Relaxed structures from a DFT study of the reaction O-SiPh(OMe)2* + H2O + H2O → O-SiPh(OH)(OMe)* + MeOH + H2O (co-reactant's ligand exchange; following O-H* + SiPh(OMe)3 → O-SiPh(OMe)2* + MeOH; the grafted Si is bonded to one O of the surface) on α-cristobalite SiO2(101) with 4.9 single silanols per nm²

They can include metastable forms and reference structures, such as a clean host or a free molecule. Learned potentials proposed many of the starting structures, and made any amorphous part.

A slab (C8H30O68Si33), relaxed in r2SCAN+rVV10 with the first 40 atoms held:
139
Lattice="12.8567 0 0 -2.0524 12.6918 0 0 0 27.5" pbc="T T F"
H 7.08 2.814 6
H 3.353 5.987 6
H -0.375 9.16 6
H 8.755 12.333 6
H 1.73 0.184 6.474
H 10.859 3.357 6.474
H 7.132 6.53 6.474
H 3.405 9.703 6.474
O 5.86 1.102 7.332
O 2.133 4.275 7.332
O 11.262 7.448 7.332
O 7.535 10.621 7.332
Si 6.589 2.542 7.355
Si 2.862 5.715 7.355
Si -0.866 8.888 7.355
Si 8.264 12.061 7.355
Si 2.254 0.294 7.843
O 9.266 0.518 7.774
Si 11.383 3.467 7.843
O 5.539 3.691 7.774
Si 7.656 6.64 7.843
O 1.812 6.864 7.774
Si 3.929 9.813 7.843
O 10.942 10.037 7.774
O 0 2.816 7.898
O 9.129 5.989 7.898
O 5.402 9.162 7.898
O 1.675 12.335 7.898
Si 5.232 0.017 8.345
O 2.383 1.84 8.29
Si 1.505 3.19 8.345
O 11.512 5.013 8.29
Si 10.634 6.363 8.345
O 7.785 8.186 8.29
Si 6.907 9.536 8.345
O 4.058 11.358 8.29
O 7.806 2.577 8.414
O 4.078 5.75 8.414
O 0.351 8.923 8.414
O 9.48 12.096 8.414
Si 9.109 1.718 8.85
Si 10.78 11.243 8.838
O 10.405 2.682 8.862
Si 5.375 4.887 8.851
O 6.677 5.846 8.866
Si 1.649 8.062 8.853
O 2.953 9.018 8.866
O -0.771 12.191 8.865
O 5.251 0.662 9.825
O 1.561 3.885 9.793
O 10.641 7.005 9.831
O 6.897 10.127 9.854
O 8.974 1.115 10.341
O 5.185 4.256 10.327
O 1.447 7.476 10.346
O 10.556 10.683 10.332
O 0.197 2.148 11.16
Si 0.93 3.59 11.237
Si 4.691 0.407 11.316
O 9.223 5.371 11.302
Si 10.037 6.767 11.305
O 1.941 11.638 11.328
Si 6.322 9.94 11.354
O 5.522 8.538 11.453
O -0.131 4.746 11.61
O 3.611 1.548 11.702
O 9.049 7.976 11.717
O 5.351 11.165 11.74
Si 9.52 1.35 11.849
Si 5.714 4.443 11.844
Si -1.669 10.893 11.804
Si 1.99 7.627 11.864
O -0.217 10.205 11.873
O 7.192 3.815 12.038
O 3.462 6.99 12.014
O 11 0.741 12.08
O 9.646 2.931 12.163
O 5.861 6.012 12.183
O -1.506 12.447 12.206
Si 12.548 1.124 12.313
O 2.109 3.628 12.334
Si 8.717 4.234 12.338
O 2.119 9.18 12.289
Si 1.289 10.56 12.336
O 5.899 0.516 12.375
O 11.232 6.765 12.393
Si 4.986 7.352 12.417
O 7.555 9.973 12.412
Si 3.381 2.731 12.789
O 4.694 3.683 12.845
Si -0.329 5.871 12.757
O 0.964 6.838 12.842
Si 8.904 9.179 12.784
O 10.188 10.149 12.831
Si 5.139 12.349 12.842
O 8.501 0.619 12.853
O -0.073 1.845 13.759
O 1.316 11.169 13.818
O 8.829 4.788 13.872
H 0.861 1.927 14.023
O 5.14 7.758 13.978
O 2.903 2.157 14.222
H 9.723 4.911 14.215
O -0.685 5.157 14.177
H -0.358 4.259 14.305
O 8.741 8.615 14.317
O 4.823 11.808 14.316
H 5.78 7.172 14.484
H 3.312 1.407 14.71
H 3.435 9.647 14.703
H 5.441 11.165 14.75
H 7.465 5.763 14.85
H 9.443 8.897 14.924
H 5.77 9.171 14.938
H 7.705 7.246 15.05
H 7.163 9.764 15.072
O 7.061 6.547 15.255
H 2.513 8.317 15.439
O 6.26 9.885 15.392
Si 1.169 11.272 15.429
H 0.778 0.297 15.539
C 3.014 9.268 15.634
O 3.664 0.124 15.784
C -0.588 10.988 15.944
C -1.554 11.997 15.874
O 2.093 10.199 16.199
C 9.984 11.764 16.241
H 9.254 12.562 16.173
H 5.683 0.153 16.278
H 3.818 9.108 16.351
C -0.986 9.726 16.403
H -0.254 8.929 16.482
C 4.725 0.469 16.69
C 9.61 10.51 16.715
H 4.71 1.552 16.807
C 10.556 9.489 16.795
H 8.588 10.331 17.032
H 10.275 8.518 17.189
H 2.511 12.69 17.66

A slab (C8H30O68Si33), relaxed in r2SCAN+rVV10 with the first 40 atoms held:
139
Lattice="12.8567 0 0 -2.0524 12.6918 0 0 0 27.5" pbc="T T F"
H 7.08 2.814 6
H 3.353 5.987 6
H -0.375 9.16 6
H 8.755 12.333 6
H 1.73 0.184 6.474
H 10.859 3.357 6.474
H 7.132 6.53 6.474
H 3.405 9.703 6.474
O 5.86 1.102 7.332
O 2.133 4.275 7.332
O 11.262 7.448 7.332
O 7.535 10.621 7.332
Si 6.589 2.542 7.355
Si 2.862 5.715 7.355
Si -0.866 8.888 7.355
Si 8.264 12.061 7.355
Si 2.254 0.294 7.843
O 9.266 0.518 7.774
Si 11.383 3.467 7.843
O 5.539 3.691 7.774
Si 7.656 6.64 7.843
O 1.812 6.864 7.774
Si 3.929 9.813 7.843
O 10.942 10.037 7.774
O 0 2.816 7.898
O 9.129 5.989 7.898
O 5.402 9.162 7.898
O 1.675 12.335 7.898
Si 5.232 0.017 8.345
O 2.383 1.84 8.29
Si 1.505 3.19 8.345
O 11.512 5.013 8.29
Si 10.634 6.363 8.345
O 7.785 8.186 8.29
Si 6.907 9.536 8.345
O 4.058 11.358 8.29
O 7.806 2.577 8.414
O 4.078 5.75 8.414
O 0.351 8.923 8.414
O 9.48 12.096 8.414
Si 9.102 1.72 8.845
Si 5.382 4.892 8.849
Si 10.774 11.237 8.846
O 10.411 2.668 8.866
O 6.681 5.851 8.863
Si 1.65 8.065 8.853
O 2.952 9.021 8.865
O -0.775 12.188 8.868
O 5.26 0.641 9.841
O 1.508 3.792 9.843
O 10.7 7.022 9.813
O 6.94 10.175 9.827
O 8.858 1.147 10.329
O 5.225 4.302 10.344
O 10.528 10.645 10.328
O 1.472 7.491 10.356
O 9.379 5.246 11.189
O 5.539 8.476 11.239
Si 4.662 0.368 11.315
Si 0.955 3.559 11.34
Si 10.077 6.703 11.258
Si 6.317 9.895 11.285
O 1.794 11.658 11.25
O 0.224 2.121 11.437
O 8.989 7.839 11.622
O 3.662 1.564 11.741
O -0.074 4.743 11.721
O 5.302 11.077 11.682
Si 9.457 1.291 11.823
Si 11.076 10.785 11.839
O 10.919 0.612 11.863
Si 5.788 4.508 11.85
Si 1.992 7.673 11.879
O -0.3 10.141 11.927
O 7.27 3.903 12.041
O 3.465 7.051 12.081
O 5.877 6.072 12.23
O 9.635 2.842 12.25
Si 8.82 4.231 12.328
O 2.097 9.238 12.289
Si 1.204 10.582 12.298
O -1.646 12.324 12.299
O 5.828 0.326 12.433
Si 12.398 1 12.39
O 2.191 3.646 12.381
O 11.237 6.766 12.379
Si 5.009 7.426 12.355
O 7.503 9.872 12.387
Si 8.799 8.983 12.749
O 8.446 0.54 12.826
Si 3.484 2.771 12.805
O 4.793 3.715 12.84
Si -0.315 5.914 12.821
O 10.093 9.954 12.823
Si 5.134 12.22 12.824
O 0.97 6.902 12.865
O 9.016 4.941 13.786
O 5.158 8.064 13.843
O 1.238 11.257 13.762
O 12.292 1.499 13.92
H 6.054 8.253 14.147
H 9.912 4.903 14.151
O 8.496 8.279 14.19
H -0.025 2.248 14.263
O 3.15 2.251 14.302
O -0.689 5.313 14.272
H 8.717 7.342 14.254
O 5.072 11.617 14.316
H 4.379 11.006 14.609
H 3.606 1.481 14.707
H -0.095 4.666 14.706
H -0.885 9.965 14.711
H 2.161 8.514 15.013
H 1.727 3.03 15.068
O 0.824 3.306 15.324
Si 1.639 11.355 15.32
O 4.251 0.183 15.566
C -0.948 10.306 15.738
O 2.895 10.365 15.665
H 12.31 0.914 15.835
H 3.688 8.491 15.904
C 2.706 8.951 15.854
H 9.928 9.52 15.981
H 6.246 0.273 16.129
H 0.561 2.703 16.051
C 0.123 11 16.315
C 5.268 0.577 16.498
C 10.746 10.048 16.456
H 5.226 1.662 16.584
O 12.612 1.212 16.707
H 2.153 8.771 16.777
H 0.211 0.453 17.089
H 5.091 0.132 17.479
C -0.005 11.426 17.644
C 10.639 10.482 17.772
H 0.801 11.976 18.12
H 9.731 10.292 18.332
C -1.163 11.167 18.369
H -1.248 11.508 19.394

A slab (C8H30O68Si33), relaxed in r2SCAN+rVV10 with the first 40 atoms held:
139
Lattice="12.8567 0 0 -2.0524 12.6918 0 0 0 27.5" pbc="T T F"
H 7.08 2.814 6
H 3.353 5.987 6
H -0.375 9.16 6
H 8.755 12.333 6
H 1.73 0.184 6.474
H 10.859 3.357 6.474
H 7.132 6.53 6.474
H 3.405 9.703 6.474
O 5.86 1.102 7.332
O 2.133 4.275 7.332
O 11.262 7.448 7.332
O 7.535 10.621 7.332
Si 6.589 2.542 7.355
Si 2.862 5.715 7.355
Si -0.866 8.888 7.355
Si 8.264 12.061 7.355
Si 2.254 0.294 7.843
O 9.266 0.518 7.774
Si 11.383 3.467 7.843
O 5.539 3.691 7.774
Si 7.656 6.64 7.843
O 1.812 6.864 7.774
Si 3.929 9.813 7.843
O 10.942 10.037 7.774
O 0 2.816 7.898
O 9.129 5.989 7.898
O 5.402 9.162 7.898
O 1.675 12.335 7.898
Si 5.232 0.017 8.345
O 2.383 1.84 8.29
Si 1.505 3.19 8.345
O 11.512 5.013 8.29
Si 10.634 6.363 8.345
O 7.785 8.186 8.29
Si 6.907 9.536 8.345
O 4.058 11.358 8.29
O 7.806 2.577 8.414
O 4.078 5.75 8.414
O 0.351 8.923 8.414
O 9.48 12.096 8.414
Si 1.644 8.063 8.847
Si 10.777 11.241 8.841
Si 9.109 1.72 8.85
O 10.408 2.678 8.863
Si 5.376 4.89 8.858
O 6.68 5.845 8.865
O 2.953 9.012 8.868
O -0.772 12.189 8.865
O 5.281 0.651 9.836
O 1.553 3.853 9.808
O 10.658 6.993 9.833
O 6.932 10.129 9.85
O 8.96 1.128 10.345
O 1.374 7.487 10.331
O 10.542 10.667 10.327
O 5.182 4.314 10.357
O 0.202 2.087 11.184
O 1.901 11.563 11.177
Si 4.683 0.317 11.298
Si 0.936 3.528 11.253
O 9.278 5.296 11.271
Si 10.052 6.715 11.299
O 5.58 8.42 11.321
Si 6.341 9.846 11.327
O -0.126 4.677 11.645
O 3.62 1.455 11.728
O 9.04 7.901 11.705
O 5.32 11.037 11.711
Si 1.961 7.603 11.83
Si -1.718 10.833 11.817
Si 9.492 1.323 11.863
Si 5.701 4.452 11.888
O 3.434 6.964 11.859
O -0.254 10.158 11.881
O 7.187 3.845 12.044
O 10.974 0.717 12.083
Si 1.266 10.534 12.249
O -1.548 12.383 12.242
Si 12.525 1.07 12.335
O 9.59 2.883 12.258
O 2.124 3.551 12.341
O 2.089 9.149 12.301
O 5.846 0.307 12.425
Si 8.715 4.237 12.367
O 5.787 5.998 12.352
O 11.246 6.713 12.393
Si 4.918 7.363 12.364
O 7.531 9.88 12.426
O 8.47 0.525 12.821
Si 3.395 2.657 12.794
O 4.705 3.605 12.843
Si -0.317 5.826 12.767
O 0.98 6.794 12.835
Si 8.88 9.07 12.814
O 10.145 10.074 12.826
Si 5.157 12.211 12.815
O 1.361 11.291 13.674
O -0.103 1.775 13.79
O 4.821 8.013 13.834
O 8.817 4.871 13.86
H 0.819 1.798 14.094
O 2.939 2.096 14.244
O -0.627 5.132 14.21
H 9.704 5.059 14.188
H -0.4 4.198 14.285
O 8.808 8.525 14.332
O 5.092 11.626 14.329
H 5.455 7.773 14.54
H 8.097 7.941 14.64
H 4.309 11.118 14.622
H 3.335 1.317 14.678
H 0.835 8.238 15.234
H 6.447 10.828 15.335
Si 1.512 11.099 15.267
H 7.855 10.201 15.425
O 2.969 10.4 15.526
O 6.612 7.732 15.774
C 0.036 8.757 15.757
O 1.552 12.652 15.804
H 3.49 8.455 15.948
O 7.038 10.323 15.928
H -1.126 6.97 15.974
H 6.68 8.7 16.003
C 0.119 10.139 15.982
C -1.073 8.034 16.173
C 3.337 9.398 16.473
H 6.555 7.224 16.586
C -0.945 10.776 16.631
C 10.741 8.685 16.822
H -0.915 11.849 16.792
H 4.272 9.703 16.948
C 4.091 0.309 17.1
H 9.866 8.124 17.131
C 10.801 10.053 17.051
H 5.158 0.088 17.179
H 3.935 1.378 17.236
H 2.565 9.276 17.235
H 9.978 10.56 17.542
H 1.495 12.459 17.88

A slab (C8H30O68Si33), relaxed in r2SCAN+rVV10 with the first 40 atoms held:
139
Lattice="12.8567 0 0 -2.0524 12.6918 0 0 0 27.5" pbc="T T F"
H 7.08 2.814 6
H 3.353 5.987 6
H -0.375 9.16 6
H 8.755 12.333 6
H 1.73 0.184 6.474
H 10.859 3.357 6.474
H 7.132 6.53 6.474
H 3.405 9.703 6.474
O 5.86 1.102 7.332
O 2.133 4.275 7.332
O 11.262 7.448 7.332
O 7.535 10.621 7.332
Si 6.589 2.542 7.355
Si 2.862 5.715 7.355
Si -0.866 8.888 7.355
Si 8.264 12.061 7.355
Si 2.254 0.294 7.843
O 9.266 0.518 7.774
Si 11.383 3.467 7.843
O 5.539 3.691 7.774
Si 7.656 6.64 7.843
O 1.812 6.864 7.774
Si 3.929 9.813 7.843
O 10.942 10.037 7.774
O 0 2.816 7.898
O 9.129 5.989 7.898
O 5.402 9.162 7.898
O 1.675 12.335 7.898
Si 5.232 0.017 8.345
O 2.383 1.84 8.29
Si 1.505 3.19 8.345
O 11.512 5.013 8.29
Si 10.634 6.363 8.345
O 7.785 8.186 8.29
Si 6.907 9.536 8.345
O 4.058 11.358 8.29
O 7.806 2.577 8.414
O 4.078 5.75 8.414
O 0.351 8.923 8.414
O 9.48 12.096 8.414
Si 9.102 1.72 8.845
Si 5.382 4.892 8.849
Si 10.773 11.237 8.846
O 10.411 2.669 8.866
O 6.68 5.851 8.863
Si 1.65 8.065 8.854
O 2.952 9.021 8.864
O -0.775 12.188 8.868
O 5.26 0.64 9.841
O 1.507 3.792 9.843
O 10.697 7.023 9.813
O 6.94 10.178 9.825
O 8.863 1.144 10.328
O 5.226 4.299 10.344
O 10.524 10.643 10.326
O 1.476 7.491 10.357
O 9.38 5.251 11.197
O 5.545 8.481 11.24
Si 4.666 0.372 11.318
Si 0.958 3.564 11.342
Si 10.08 6.708 11.263
Si 6.32 9.902 11.285
O 1.798 11.662 11.261
O 0.228 2.125 11.446
O 8.994 7.845 11.631
O 3.666 1.57 11.74
O -0.073 4.747 11.72
O 5.303 11.083 11.681
Si 9.464 1.291 11.821
Si 5.793 4.508 11.848
Si 11.081 10.786 11.832
O 10.926 0.612 11.864
Si 1.998 7.674 11.88
O -0.297 10.137 11.914
O 7.274 3.9 12.039
O 3.473 7.054 12.082
O 9.643 2.842 12.243
O 5.885 6.073 12.222
Si 8.824 4.228 12.33
O 2.101 9.239 12.29
Si 1.203 10.58 12.299
O -1.636 12.325 12.291
O 5.834 0.335 12.434
Si 12.405 0.998 12.394
O 2.196 3.656 12.378
O 11.243 6.771 12.381
Si 5.018 7.427 12.354
O 7.508 9.885 12.383
O 8.453 0.542 12.827
Si 3.487 2.778 12.803
O 4.797 3.72 12.842
Si -0.311 5.916 12.821
Si 8.801 8.995 12.752
O 10.098 9.962 12.825
Si 5.139 12.225 12.825
O 0.977 6.901 12.867
O 9.018 4.927 13.792
O 5.173 8.059 13.843
O 1.215 11.243 13.769
O 12.303 1.482 13.929
H 6.071 8.247 14.144
H 9.914 4.889 14.157
O 8.486 8.306 14.197
H -0.025 2.237 14.274
O 3.15 2.256 14.299
O -0.686 5.314 14.272
H 8.743 7.381 14.29
O 5.077 11.62 14.316
H 4.383 11.008 14.606
H 3.601 1.476 14.695
H -0.092 4.669 14.708
H -0.995 10.201 14.718
H 1.732 3.033 15.064
H 2.079 8.53 15.065
O 0.831 3.306 15.328
Si 1.65 11.358 15.316
O 4.28 0.186 15.515
O 2.906 10.366 15.652
H 3.683 8.475 15.807
C -0.988 10.455 15.771
H 12.38 0.866 15.864
C 2.709 8.954 15.851
H 0.584 2.707 16.063
H 9.852 9.778 16.05
H 6.183 0.045 16.341
H 5.471 1.67 16.256
C 0.156 11.021 16.348
C 5.267 0.62 16.461
C 10.725 10.215 16.524
O -0.176 1.184 16.729
H 2.242 8.78 16.822
H 0.266 0.431 17.137
H 4.889 0.523 17.481
C 0.12 11.334 17.715
C 10.708 10.539 17.875
H 0.989 11.771 18.197
H 9.816 10.362 18.464
C -1.021 11.097 18.472
H -1.033 11.349 19.526

A slab (C8H26O66Si33), relaxed in r2SCAN+rVV10 with the first 40 atoms held:
133
Lattice="12.8567 0 0 -2.0524 12.6918 0 0 0 27.5" pbc="T T F"
H 7.08 2.814 6
H 3.353 5.987 6
H -0.375 9.16 6
H 8.755 12.333 6
H 1.73 0.184 6.474
H 10.859 3.357 6.474
H 7.132 6.53 6.474
H 3.405 9.703 6.474
O 5.86 1.102 7.332
O 2.133 4.275 7.332
O 11.262 7.448 7.332
O 7.535 10.621 7.332
Si 6.589 2.542 7.355
Si 2.862 5.715 7.355
Si -0.866 8.888 7.355
Si 8.264 12.061 7.355
Si 2.254 0.294 7.843
O 9.266 0.518 7.774
Si 11.383 3.467 7.843
O 5.539 3.691 7.774
Si 7.656 6.64 7.843
O 1.812 6.864 7.774
Si 3.929 9.813 7.843
O 10.942 10.037 7.774
O 0 2.816 7.898
O 9.129 5.989 7.898
O 5.402 9.162 7.898
O 1.675 12.335 7.898
Si 5.232 0.017 8.345
O 2.383 1.84 8.29
Si 1.505 3.19 8.345
O 11.512 5.013 8.29
Si 10.634 6.363 8.345
O 7.785 8.186 8.29
Si 6.907 9.536 8.345
O 4.058 11.358 8.29
O 7.806 2.577 8.414
O 4.078 5.75 8.414
O 0.351 8.923 8.414
O 9.48 12.096 8.414
Si 10.773 11.239 8.844
Si 9.109 1.721 8.851
O 10.408 2.679 8.862
Si 5.377 4.89 8.853
O 6.679 5.847 8.864
Si 1.65 8.065 8.853
O 2.952 9.021 8.865
O -0.773 12.185 8.867
O 5.251 0.625 9.846
O 1.534 3.842 9.815
O 10.678 7.012 9.819
O 6.915 10.171 9.83
O 5.192 4.298 10.346
O 10.504 10.662 10.327
O 8.955 1.151 10.352
O 1.46 7.49 10.353
O 0.166 2.113 11.232
O 9.23 5.324 11.2
Si 4.627 0.376 11.315
Si 0.899 3.558 11.263
Si 10.014 6.738 11.257
O 5.492 8.511 11.273
Si 6.279 9.929 11.292
O 1.771 11.655 11.282
O -0.156 4.73 11.618
O 8.988 7.93 11.61
O 3.614 1.581 11.68
O 5.282 11.135 11.673
Si 11.053 10.824 11.835
Si 9.452 1.367 11.88
Si 5.692 4.506 11.873
Si 1.943 7.663 11.888
O -0.34 10.151 11.926
O 10.925 0.754 12.127
O 7.171 3.9 12.098
O 3.419 7.062 12.118
O 5.807 6.074 12.232
O 9.573 2.935 12.256
Si 8.711 4.294 12.346
O 2.033 9.222 12.315
Si 1.162 10.58 12.321
O -1.633 12.373 12.26
O 5.782 0.36 12.444
Si 12.481 1.086 12.373
O 2.076 3.616 12.364
O 11.172 6.741 12.387
Si 4.965 7.444 12.377
O 7.464 9.921 12.395
O 8.394 0.614 12.827
Si 3.375 2.745 12.787
O 4.666 3.723 12.847
Si -0.374 5.866 12.751
O 0.905 6.855 12.835
Si 8.771 9.051 12.757
O 10.05 10.043 12.839
Si 5.102 12.269 12.828
O -0.125 1.767 13.832
O 8.914 5.01 13.802
O 1.17 11.236 13.792
O 5.134 8.063 13.868
H 0.795 1.772 14.14
O 2.962 2.133 14.225
H 9.811 4.959 14.159
O -0.722 5.162 14.178
H 6.029 8.288 14.151
O 8.471 8.332 14.187
H -0.364 4.28 14.331
H 8.696 7.396 14.255
O 5.064 11.662 14.315
H 3.483 1.418 14.649
H 4.363 11.07 14.632
H -1.119 10.428 14.774
H 2.573 8.426 14.946
Si 1.641 11.306 15.334
O 4.231 0.151 15.521
O 2.949 10.363 15.621
C 2.854 8.95 15.861
C -0.999 10.45 15.85
H 3.834 8.601 16.172
H 9.856 9.762 16.191
H 5.458 1.597 16.28
C 0.221 10.845 16.412
C 5.088 0.615 16.57
H 2.117 8.748 16.64
C 10.787 10.073 16.651
H 3.88 12.63 16.695
H 4.529 0.702 17.504
C 0.338 10.848 17.809
C 10.921 10.09 18.034
H 1.276 11.135 18.276
C -0.731 10.478 18.614
H 10.089 9.798 18.663
H -0.626 10.486 19.692

A slab (C7H24O66Si33), relaxed in r2SCAN+rVV10 with the first 40 atoms held:
130
Lattice="12.8567 0 0 -2.0524 12.6918 0 0 0 27.5" pbc="T T F"
H 7.08 2.814 6
H 3.353 5.987 6
H -0.375 9.16 6
H 8.755 12.333 6
H 1.73 0.184 6.474
H 10.859 3.357 6.474
H 7.132 6.53 6.474
H 3.405 9.703 6.474
O 5.86 1.102 7.332
O 2.133 4.275 7.332
O 11.262 7.448 7.332
O 7.535 10.621 7.332
Si 6.589 2.542 7.355
Si 2.862 5.715 7.355
Si -0.866 8.888 7.355
Si 8.264 12.061 7.355
Si 2.254 0.294 7.843
O 9.266 0.518 7.774
Si 11.383 3.467 7.843
O 5.539 3.691 7.774
Si 7.656 6.64 7.843
O 1.812 6.864 7.774
Si 3.929 9.813 7.843
O 10.942 10.037 7.774
O 0 2.816 7.898
O 9.129 5.989 7.898
O 5.402 9.162 7.898
O 1.675 12.335 7.898
Si 5.232 0.017 8.345
O 2.383 1.84 8.29
Si 1.505 3.19 8.345
O 11.512 5.013 8.29
Si 10.634 6.363 8.345
O 7.785 8.186 8.29
Si 6.907 9.536 8.345
O 4.058 11.358 8.29
O 7.806 2.577 8.414
O 4.078 5.75 8.414
O 0.351 8.923 8.414
O 9.48 12.096 8.414
Si 10.774 11.238 8.846
Si 9.108 1.72 8.851
O 10.408 2.677 8.863
Si 5.378 4.891 8.853
O 6.68 5.849 8.863
Si 1.65 8.064 8.852
O 2.952 9.02 8.865
O -0.774 12.186 8.867
O 5.254 0.652 9.831
O 1.536 3.821 9.827
O 10.679 7.01 9.82
O 6.907 10.174 9.831
O 5.198 4.31 10.349
O 1.461 7.479 10.347
O 10.512 10.658 10.329
O 8.944 1.145 10.351
O 9.254 5.304 11.203
O 1.79 11.653 11.23
Si 4.619 0.385 11.29
O 0.154 2.108 11.259
Si 0.906 3.543 11.282
Si 10.024 6.726 11.26
O 5.524 8.481 11.271
Si 6.294 9.905 11.297
O -0.133 4.731 11.632
O 8.988 7.909 11.619
O 3.603 1.575 11.679
O 5.271 11.082 11.713
Si 11.072 10.811 11.836
Si 9.454 1.349 11.876
Si 5.705 4.5 11.876
Si 1.956 7.665 11.877
O -0.315 10.15 11.914
O 10.921 0.722 12.108
O 7.185 3.893 12.087
O 3.431 7.054 12.098
O 9.578 2.912 12.264
Si 8.725 4.278 12.348
O 5.818 6.063 12.267
O 2.063 9.228 12.277
Si 1.191 10.587 12.29
O -1.627 12.359 12.263
O 5.793 0.378 12.402
Si 12.473 1.062 12.383
O 2.075 3.587 12.394
O 11.186 6.74 12.386
Si 4.972 7.431 12.382
O 7.487 9.923 12.388
O 8.396 0.587 12.826
Si 3.389 2.731 12.803
O 4.68 3.709 12.839
Si -0.356 5.874 12.757
O 0.918 6.871 12.835
Si 8.786 9.039 12.76
O 10.076 10.015 12.836
Si 5.09 12.267 12.803
O 1.232 11.263 13.742
O 8.925 4.99 13.804
O -0.169 1.722 13.855
O 5.119 8.084 13.864
H 0.712 1.629 14.242
H 9.817 4.929 14.172
O -0.704 5.188 14.192
H 6.016 8.197 14.202
O 8.461 8.335 14.19
O 3.039 2.117 14.254
H 8.729 7.415 14.294
O 4.938 11.725 14.327
H -0.3 4.335 14.384
H 4.465 10.905 14.53
H 3.674 1.525 14.705
H -1.005 10.401 14.875
H 1.562 8.676 15.024
H 5.524 0.098 15.216
Si 1.695 11.47 15.285
O 4.585 0.176 15.456
H 3.207 8.284 15.55
O 2.76 10.281 15.654
C 2.343 8.913 15.753
C -1.018 10.952 15.81
H 9.755 10.566 16.132
C 0.151 11.569 16.278
C 10.648 11.045 16.516
H 1.964 8.714 16.757
C 0.091 12.281 17.482
C 10.607 11.763 17.706
H 3.032 0.085 17.859
C -1.1 12.379 18.189
H 9.677 11.847 18.256
H 0.918 0.25 19.114

A slab (C7H24O66Si33), relaxed in r2SCAN+rVV10 with the first 40 atoms held:
130
Lattice="12.8567 0 0 -2.0524 12.6918 0 0 0 27.5" pbc="T T F"
H 7.08 2.814 6
H 3.353 5.987 6
H -0.375 9.16 6
H 8.755 12.333 6
H 1.73 0.184 6.474
H 10.859 3.357 6.474
H 7.132 6.53 6.474
H 3.405 9.703 6.474
O 5.86 1.102 7.332
O 2.133 4.275 7.332
O 11.262 7.448 7.332
O 7.535 10.621 7.332
Si 6.589 2.542 7.355
Si 2.862 5.715 7.355
Si -0.866 8.888 7.355
Si 8.264 12.061 7.355
Si 2.254 0.294 7.843
O 9.266 0.518 7.774
Si 11.383 3.467 7.843
O 5.539 3.691 7.774
Si 7.656 6.64 7.843
O 1.812 6.864 7.774
Si 3.929 9.813 7.843
O 10.942 10.037 7.774
O 0 2.816 7.898
O 9.129 5.989 7.898
O 5.402 9.162 7.898
O 1.675 12.335 7.898
Si 5.232 0.017 8.345
O 2.383 1.84 8.29
Si 1.505 3.19 8.345
O 11.512 5.013 8.29
Si 10.634 6.363 8.345
O 7.785 8.186 8.29
Si 6.907 9.536 8.345
O 4.058 11.358 8.29
O 7.806 2.577 8.414
O 4.078 5.75 8.414
O 0.351 8.923 8.414
O 9.48 12.096 8.414
Si 9.111 1.723 8.845
Si 1.646 8.063 8.849
Si 10.773 11.237 8.848
O 10.409 2.681 8.861
Si 5.378 4.892 8.857
O 6.679 5.849 8.864
O 2.953 9.014 8.869
O -0.773 12.184 8.868
O 5.274 0.628 9.843
O 1.55 3.824 9.827
O 10.691 7.017 9.815
O 6.896 10.149 9.841
O 8.961 1.15 10.342
O 1.411 7.476 10.336
O 10.505 10.668 10.335
O 5.196 4.329 10.362
O 0.191 2.073 11.226
O 9.218 5.332 11.172
Si 10.019 6.735 11.245
O 1.82 11.607 11.228
Si 4.651 0.34 11.304
Si 0.922 3.518 11.276
Si 6.295 9.928 11.322
O 5.51 8.506 11.357
O -0.138 4.683 11.639
O 8.999 7.93 11.593
O 3.611 1.523 11.673
O 5.309 11.138 11.714
Si 11.068 10.803 11.842
Si 9.469 1.388 11.86
Si 5.691 4.5 11.897
Si 1.915 7.621 11.863
O -0.316 10.146 11.893
O 3.395 7.003 12.019
O 10.931 0.752 12.11
O 7.18 3.913 12.104
O 9.602 2.959 12.221
Si 8.724 4.305 12.33
O 5.776 6.061 12.324
O 2.042 9.175 12.302
Si 1.193 10.552 12.278
O -1.631 12.347 12.292
O 5.788 0.345 12.449
Si 12.488 1.064 12.372
O 2.088 3.546 12.394
O 11.174 6.706 12.377
Si 4.905 7.418 12.392
O 7.502 9.936 12.397
O 8.399 0.672 12.81
Si 3.398 2.677 12.791
O 4.678 3.667 12.843
Si -0.379 5.829 12.758
O 0.902 6.817 12.834
Si 8.788 9.034 12.758
O 10.084 10.004 12.848
Si 5.134 12.301 12.846
O 1.267 11.229 13.742
O -0.137 1.759 13.829
O 8.942 5.023 13.783
O 4.884 8.044 13.905
H 9.845 4.975 14.13
H 0.771 1.728 14.164
O 3.024 2.034 14.236
O -0.742 5.124 14.181
H 8.685 7.348 14.213
O 8.458 8.285 14.164
H -0.408 4.229 14.316
H 5.738 8.285 14.285
O 5.144 11.755 14.35
H 3.517 1.289 14.606
H 4.459 11.135 14.669
H 3.474 9.255 14.762
O 3.263 10.091 15.204
H -1.179 10.601 15.204
Si 1.761 10.757 15.218
C -0.81 9.719 15.718
C 0.566 9.545 15.916
H 10.078 8.909 15.979
O 1.905 12.196 15.974
C 11.137 8.764 16.153
C 1.003 8.383 16.566
H 2.064 8.22 16.725
C 11.592 7.614 16.789
C 0.096 7.424 16.997
H 10.885 6.86 17.116
H 3.604 12.255 17.163
C 2.519 12.33 17.256
H 0.451 6.524 17.484
H 4.31 0.619 17.65
H 2.159 11.564 17.948
